Relaxed surfaces of TaC (R-3m)

Miller indices refer to the conventional cell with roughly a = 3.1 Å, c = 77.9 Å. A slab's termination, or an adsorbate's site, needn't be the most stable one. Unless it was free, the lattice is the bulk crystal's, which may come from another functional.

A (1 0 -1 19) slab (50 C and 50 Ta atoms), relaxed in r2SCAN with the first 39 atoms held:
100
Lattice="3.142 0 0 -1.571 31.158 0 0 0 26.8862" pbc="T T F"
C 0 29.231 11.71
Ta 0 2.787 11.847
C 1.571 7.5 11.984
Ta 1.571 0.128 12.523
C 0 4.879 12.635
Ta 1.571 9.628 12.749
C 0 11.249 12.761
Ta 1.571 12.8 12.82
C 0 14.375 12.863
Ta 1.571 15.971 12.892
C 0 17.543 12.937
Ta 1.571 19.118 12.981
C 0 20.693 13.024
Ta 1.571 22.265 13.069
C 0 23.861 13.098
Ta 1.571 25.436 13.141
C 0 26.987 13.2
Ta 1.571 28.608 13.213
C 1.571 2.199 13.326
Ta 0 6.95 13.438
C 1.571 30.736 13.977
Ta 1.571 4.292 14.114
C 0 9.005 14.251
Ta 0 1.633 14.79
C 1.571 6.384 14.902
Ta 0 11.133 15.016
C 1.571 12.754 15.028
Ta 0 14.305 15.087
C 1.571 15.88 15.13
Ta 0 17.476 15.159
C 1.571 19.048 15.204
Ta 0 20.623 15.248
C 1.571 22.198 15.291
Ta 0 23.77 15.336
C 1.571 25.366 15.365
Ta 0 26.941 15.408
C 1.571 28.492 15.467
Ta 0 30.113 15.48
C 0 3.704 15.593
C 1.571 4.795 7.603
C 0 8.264 8.126
Ta 0 28.369 8.21
C 0 11.375 8.294
C 0 14.516 8.309
Ta 1.571 6.685 8.374
Ta 1.571 9.762 8.399
C 0 17.684 8.405
Ta 1.571 12.954 8.484
C 0 20.839 8.492
Ta 1.571 16.094 8.563
Ta 1.571 19.263 8.64
C 0 24.039 8.565
Ta 0 4.082 8.747
Ta 1.571 22.407 8.74
Ta 1.571 25.493 8.813
C 0 30.319 8.817
C 1.571 27.734 9.419
Ta 1.571 1.23 9.663
C 0 6.005 9.75
Ta 1.571 29.836 10.249
C 1.571 3.349 10.315
Ta 0 8.143 10.544
C 1.571 9.759 10.474
Ta 0 11.291 10.597
C 1.571 12.872 10.576
Ta 0 14.478 10.62
C 1.571 16.041 10.665
Ta 0 17.603 10.706
C 1.571 19.185 10.743
Ta 0 20.764 10.8
C 1.571 22.342 10.842
Ta 0 23.91 10.887
C 1.571 25.483 10.936
Ta 0 27.127 10.946
C 0 0.727 11.034
Ta 1.571 5.375 11.177
Ta 1.571 8.515 15.732
C 1.571 1.078 16.23
Ta 0 5.713 16.401
C 1.571 10.541 16.564
Ta 1.571 12.717 17.143
C 0 7.901 17.184
Ta 1.571 15.817 17.225
Ta 1.571 3.105 17.341
Ta 1.571 18.975 17.31
C 0 14.189 17.39
Ta 1.571 22.142 17.395
C 0 17.391 17.462
Ta 1.571 25.271 17.471
Ta 0 0.433 17.601
C 0 20.551 17.55
C 0 23.717 17.648
Ta 1.571 28.486 17.558
C 0 26.864 17.674
C 1.571 5.264 17.793
C 0 29.979 17.837
Ta 0 9.886 18.112
C 0 2.307 18.402
Ta 1.571 7.319 18.475
C 1.571 9.19 19.285

A (1 0 -1 19) slab (50 C and 50 Ta atoms), relaxed in r2SCAN with the first 39 atoms held:
100
Lattice="3.142 0 0 -1.571 31.158 0 0 0 26.8862" pbc="T T F"
C 0 29.231 11.71
Ta 0 2.787 11.847
C 1.571 7.5 11.984
Ta 1.571 0.128 12.523
C 0 4.879 12.635
Ta 1.571 9.628 12.749
C 0 11.249 12.761
Ta 1.571 12.8 12.82
C 0 14.375 12.863
Ta 1.571 15.971 12.892
C 0 17.543 12.937
Ta 1.571 19.118 12.981
C 0 20.693 13.024
Ta 1.571 22.265 13.069
C 0 23.861 13.098
Ta 1.571 25.436 13.141
C 0 26.987 13.2
Ta 1.571 28.608 13.213
C 1.571 2.199 13.326
Ta 0 6.95 13.438
C 1.571 30.736 13.977
Ta 1.571 4.292 14.114
C 0 9.005 14.251
Ta 0 1.633 14.79
C 1.571 6.384 14.902
Ta 0 11.133 15.016
C 1.571 12.754 15.028
Ta 0 14.305 15.087
C 1.571 15.88 15.13
Ta 0 17.476 15.159
C 1.571 19.048 15.204
Ta 0 20.623 15.248
C 1.571 22.198 15.291
Ta 0 23.77 15.336
C 1.571 25.366 15.365
Ta 0 26.941 15.408
C 1.571 28.492 15.467
Ta 0 30.113 15.48
C 0 3.704 15.593
C 1.571 4.799 7.625
C 0 8.271 8.136
C 0 11.38 8.29
C 0 14.526 8.309
Ta 1.571 6.69 8.381
Ta 1.571 9.773 8.399
C 0 17.692 8.405
Ta 1.571 12.962 8.483
C 0 20.862 8.486
Ta 1.571 16.105 8.562
Ta 1.571 19.274 8.641
C 0 24.092 8.581
Ta 1.571 22.417 8.749
Ta 0 4.088 8.777
Ta 1.571 25.514 8.924
C 0 30.487 8.918
C 1.571 27.6 9.478
Ta 1.571 1.174 9.682
C 0 6.009 9.754
Ta 1.571 29.662 10.04
C 1.571 3.358 10.336
Ta 0 8.153 10.545
C 1.571 9.766 10.476
Ta 0 11.309 10.59
C 1.571 12.877 10.579
Ta 0 14.473 10.619
C 1.571 16.044 10.664
Ta 0 17.61 10.71
C 1.571 19.187 10.743
Ta 0 20.759 10.796
C 1.571 22.324 10.849
Ta 0 23.906 10.896
C 1.571 25.44 11.008
Ta 0 27.13 10.955
C 0 0.705 11.062
Ta 1.571 5.392 11.194
Ta 1.571 8.522 15.744
C 1.571 1.041 16.22
Ta 0 5.747 16.406
C 1.571 10.537 16.57
Ta 1.571 3.069 17.065
Ta 1.571 12.715 17.142
C 0 7.894 17.214
Ta 1.571 15.821 17.225
Ta 1.571 18.979 17.311
C 0 14.189 17.387
Ta 1.571 22.145 17.393
C 0 17.392 17.461
C 0 20.553 17.55
Ta 1.571 25.278 17.478
Ta 0 0.46 17.634
C 0 23.724 17.648
Ta 1.571 28.496 17.561
C 0 26.88 17.683
C 1.571 5.155 17.898
C 0 30.014 17.858
Ta 0 9.897 18.105
C 0 2.51 18.493
Ta 1.571 7.351 18.611
Ta 0 4.478 19.111
C 1.571 9.229 19.302

A (0 1 -1 11) slab (40 C and 40 Ta atoms), relaxed in r2SCAN with the first 33 atoms held:
80
Lattice="3.142 0 0 1.571 27.8097 0 0 0 27.9831" pbc="T T F"
Ta 1.571 0.427 11.702
Ta 3.142 8.674 11.957
C 1.571 7.153 12.344
C 1.571 12.693 12.53
C 3.142 15.396 12.597
Ta 3.142 5.607 12.722
C 1.571 18.147 12.683
C 3.142 20.877 12.76
C 1.571 23.628 12.846
C 3.142 26.331 12.913
C 1.571 4.061 13.099
Ta 3.142 2.54 13.486
Ta 1.571 10.787 13.741
Ta 3.142 13.542 13.828
C 1.571 1.036 13.88
Ta 1.571 16.297 13.915
Ta 3.142 19.024 13.992
C 3.142 9.202 14.103
Ta 1.571 21.751 14.068
Ta 3.142 24.505 14.155
Ta 1.571 27.26 14.242
Ta 1.571 7.698 14.497
C 3.142 6.177 14.884
C 3.142 11.716 15.07
C 1.571 14.42 15.137
C 3.142 17.171 15.223
Ta 1.571 4.631 15.261
C 1.571 19.901 15.3
C 3.142 22.652 15.386
C 1.571 25.355 15.453
C 3.142 3.085 15.639
Ta 1.571 1.564 16.026
Ta 3.142 9.811 16.281
C 1.571 14.362 7.655
C 1.571 19.998 7.818
Ta 3.142 15.303 8.625
Ta 1.571 12.693 8.818
C 3.142 11.083 8.916
Ta 1.571 18.243 8.869
Ta 3.142 20.764 8.906
Ta 1.571 9.699 9.505
C 3.142 8.08 9.769
C 3.142 13.636 10.015
C 1.571 16.332 10.028
C 3.142 19.049 10.1
C 1.571 21.832 10.197
Ta 1.571 6.586 10.311
C 3.142 5.012 10.505
C 3.142 24.614 10.471
Ta 1.571 3.507 11.074
C 3.142 1.881 11.238
Ta 3.142 11.74 11.25
Ta 1.571 14.529 11.272
Ta 3.142 17.236 11.339
Ta 3.142 22.773 11.321
C 1.571 10.158 11.529
Ta 1.571 19.947 11.478
Ta 1.571 25.402 11.547
Ta 3.142 15.234 16.391
C 3.142 0.085 16.451
Ta 1.571 12.643 16.457
Ta 1.571 18.127 16.521
Ta 3.142 20.819 16.573
C 1.571 8.353 16.741
Ta 1.571 23.479 16.703
Ta 3.142 26.3 16.728
Ta 3.142 6.729 16.908
C 1.571 5.226 17.479
C 3.142 13.551 17.482
Ta 3.142 3.65 17.672
C 3.142 18.905 17.936
C 1.571 21.684 17.961
C 3.142 24.408 17.963
C 1.571 2.158 18.216
Ta 3.142 0.545 18.474
Ta 1.571 19.907 18.929
C 3.142 26.963 19.063
Ta 1.571 25.373 19.153
Ta 3.142 22.782 19.374
C 1.571 23.691 20.333

A (1 0 -1 10) slab (40 C and 40 Ta atoms), relaxed in r2SCAN with the first 30 atoms held:
80
Lattice="3.142 0 0 0 27.4974 0 0 0 25.1813" pbc="T T F"
Ta 1.571 15.132 10.873
Ta 0 23.344 10.886
C 1.571 2.932 11.292
C 0 5.633 11.309
C 1.571 8.401 11.303
C 0 11.102 11.32
C 0 16.648 11.304
C 1.571 24.884 11.309
Ta 1.571 18.187 11.727
Ta 0 26.399 11.74
C 1.571 0.39 12.181
C 0 19.699 12.159
Ta 0 1.957 12.594
Ta 1.571 4.723 12.588
Ta 0 7.466 12.591
Ta 1.571 10.209 12.593
Ta 0 12.974 12.588
Ta 1.571 21.215 12.591
C 1.571 14.542 13
C 0 22.73 13.022
Ta 0 16.03 13.441
Ta 1.571 24.242 13.454
C 0 3.83 13.861
C 1.571 6.531 13.878
C 0 9.298 13.872
C 1.571 11.999 13.889
C 1.571 17.545 13.873
C 0 25.781 13.877
Ta 0 19.085 14.296
Ta 1.571 27.297 14.309
Ta 0 5.787 7.725
Ta 0 11.333 7.71
Ta 1.571 19.515 7.667
C 1.571 12.823 7.799
C 0 20.917 7.796
Ta 0 14.232 8.434
Ta 1.571 22.407 8.451
C 1.571 4.798 8.687
C 1.571 10.21 8.718
C 1.571 15.784 8.651
C 0 23.95 8.671
C 0 7.433 8.785
C 0 1.956 8.949
Ta 0 17.186 9.185
Ta 1.571 25.408 9.281
C 1.571 18.791 9.593
C 0 26.859 9.587
Ta 1.571 1.071 9.929
Ta 0 3.748 9.93
Ta 0 9.272 9.902
Ta 1.571 6.606 10.124
Ta 1.571 12.077 10.056
Ta 0 20.324 10.067
C 0 13.645 10.425
C 1.571 21.842 10.465
C 0 1.28 14.778
C 1.571 20.623 14.77
Ta 1.571 2.876 15.14
Ta 0 5.62 15.095
Ta 0 11.073 15.088
Ta 1.571 13.911 15.228
Ta 1.571 8.39 15.252
Ta 0 22.174 15.399
C 0 15.444 15.595
C 1.571 23.7 15.644
Ta 1.571 16.963 15.882
Ta 0 25.248 15.914
C 1.571 4.712 16.395
C 1.571 10.212 16.405
C 0 12.881 16.527
C 0 18.368 16.456
C 1.571 26.663 16.53
C 0 7.386 16.555
Ta 0 0.727 16.769
Ta 1.571 19.975 16.77
C 0 21.258 17.203
C 1.571 2.139 17.451
Ta 0 3.629 17.53
Ta 1.571 6.412 17.549
Ta 1.571 11.878 17.451
